Relaxed point defects in In3Se2S2 (C2/m)

Each is one defect in a periodic cell, named by the atoms that it adds and removes. Nearby atoms may have rearranged, and its site needn't be the most stable one. Unless it was free, the lattice is the bulk crystal's, which may come from another functional.

One S vacancy (In24S15Se16), relaxed in r2SCAN:
55
Lattice="0.9688 7.7786 -6.6914 0.9688 -7.7786 -6.6914 -10.9813 0 -13.3725" pbc="T T T"
In -9.046 -0.018 -26.715
Se -7.771 0.031 -24.189
In -6.416 -0.023 -21.684
S -8.165 -1.937 -20.797
S -8.182 1.917 -20.831
In -9.992 -0.012 -20.181
In -10.007 -3.85 -20.075
In -9.989 3.867 -20.047
S -5.331 -0.034 -19.281
In -7.041 1.982 -18.421
In -7.127 5.812 -18.377
In -7.24 -5.662 -18.269
In -7.006 -1.915 -18.299
Se -8.774 0.052 -17.641
Se -8.827 -3.747 -17.454
Se -8.747 3.893 -17.493
Se -5.716 -5.896 -15.965
Se -5.812 1.903 -15.887
Se -5.778 -1.876 -15.801
Se -5.674 5.807 -15.773
In -7.605 -0.021 -15.236
In -7.336 -3.879 -15.025
In -7.402 3.874 -14.994
S -2.617 -3.992 -14.153
S -2.549 0.029 -14.18
S -9.183 -1.924 -14.098
S -2.732 3.848 -14.058
S -9.11 1.896 -14.04
In -4.467 -5.768 -13.389
In -4.538 1.825 -13.353
In -4.504 5.816 -13.303
S -6.303 -4.073 -12.645
S 0.156 -1.949 -12.59
S 0.202 1.953 -12.615
S -6.36 3.897 -12.555
In -5.5 -0.747 -12.116
In -1.641 -3.919 -11.764
In -1.59 0.02 -11.762
In -1.562 3.895 -11.683
Se -3.255 -5.858 -10.853
Se -3.3 -1.897 -10.896
Se -3.178 1.951 -10.762
Se -3.242 5.822 -10.821
Se -0.367 -3.859 -9.246
Se -0.298 -0.024 -9.228
Se -0.208 3.932 -9.208
In -2.029 -1.928 -8.361
In -1.894 2.002 -8.357
In -1.908 -5.888 -8.336
In -1.917 5.856 -8.32
S -3.675 -0.062 -7.381
S -0.814 -1.934 -5.965
S -0.771 1.895 -5.953
In -2.534 -0.012 -4.994
Se -1.157 0.004 -2.534
